Relaxed point defects in SiNaSr4S4 (I-4)

Each is one defect in a periodic cell, named by the atoms that it adds and removes. Nearby atoms may have rearranged, and its site needn't be the most stable one. Unless it was free, the lattice is the bulk crystal's, which may come from another functional.

One S vacancy (Na8S31Si8Sr32), relaxed in r2SCAN:
79
Lattice="0 0 12.0037 13.4553 0 12.0037 0 13.4553 12.0037" pbc="T T T"
Sr 1.927 0.605 4.426
S 2.066 0.7 7.38
Sr 3.435 3.347 7.36
S 6.049 1.966 7.487
S 0.733 4.706 7.535
Na 2.46 0.857 10.137
S 3.437 3.492 10.357
Sr 4.803 6.117 10.44
S 8.695 0.681 10.521
Sr 6.044 2.023 10.492
Sr 0.747 4.725 10.528
S 2.025 7.457 10.466
Si 1.186 0.352 12.85
Sr 3.294 3.377 13.364
S 4.66 6.036 13.391
Sr 8.724 0.746 13.478
S 5.989 2.007 13.542
S 0.682 4.766 13.485
Sr 2.014 7.402 13.512
Sr 7.338 4.802 13.571
Sr 6.114 8.655 13.584
S 9.963 3.432 13.65
Na 0.92 10.969 13.849
Na 12.609 2.45 13.853
Na 4.272 5.884 16.15
Na 9.189 7.575 16.157
S 3.294 3.238 16.357
S 8.747 0.725 16.469
Sr 5.978 1.994 16.534
Sr 0.685 4.701 16.492
S 11.49 6.044 16.523
S 1.969 7.413 16.514
S 4.703 12.721 16.469
S 12.757 2.058 16.614
Sr 10.112 3.425 16.644
S 0.705 11.386 16.619
Sr 3.357 10.018 16.666
Si 7.094 5.573 17.161
Si 6.366 7.894 17.165
Si 5.567 6.364 18.868
Si 7.889 7.09 18.875
Sr 10.023 10.109 19.37
Sr 8.753 0.681 19.516
Sr 11.456 5.979 19.48
Sr 2 7.47 19.476
S 12.725 8.748 19.543
S 7.407 11.487 19.492
Sr 4.707 12.775 19.516
Sr 12.844 1.921 19.566
S 3.24 10.161 19.649
Sr 0.613 11.534 19.567
S 10.22 3.291 19.65
Na 7.58 4.265 19.867
Na 5.885 9.187 19.873
Na 11.003 12.607 22.156
Sr 8.65 7.344 22.45
S 10.022 9.967 22.366
S 11.434 5.999 22.474
Sr 12.715 8.737 22.542
Sr 7.414 11.433 22.499
S 4.76 12.774 22.523
Sr 10.073 3.297 22.645
S 7.427 4.666 22.629
S 6.013 8.799 22.638
Sr 3.369 10.169 22.618
Si 0.395 12.287 23.148
Si 13.096 1.153 23.152
Si 12.328 13.066 24.863
S 8.779 7.432 25.399
Sr 10.165 10.076 25.373
Sr 11.426 6.041 25.521
S 12.773 8.686 25.498
S 7.46 11.435 25.54
Sr 4.717 12.7 25.477
S 10.161 10.214 28.366
Sr 11.534 12.835 28.443
Sr 12.771 8.752 28.498
Sr 7.465 11.44 28.533
S 11.394 12.754 31.396
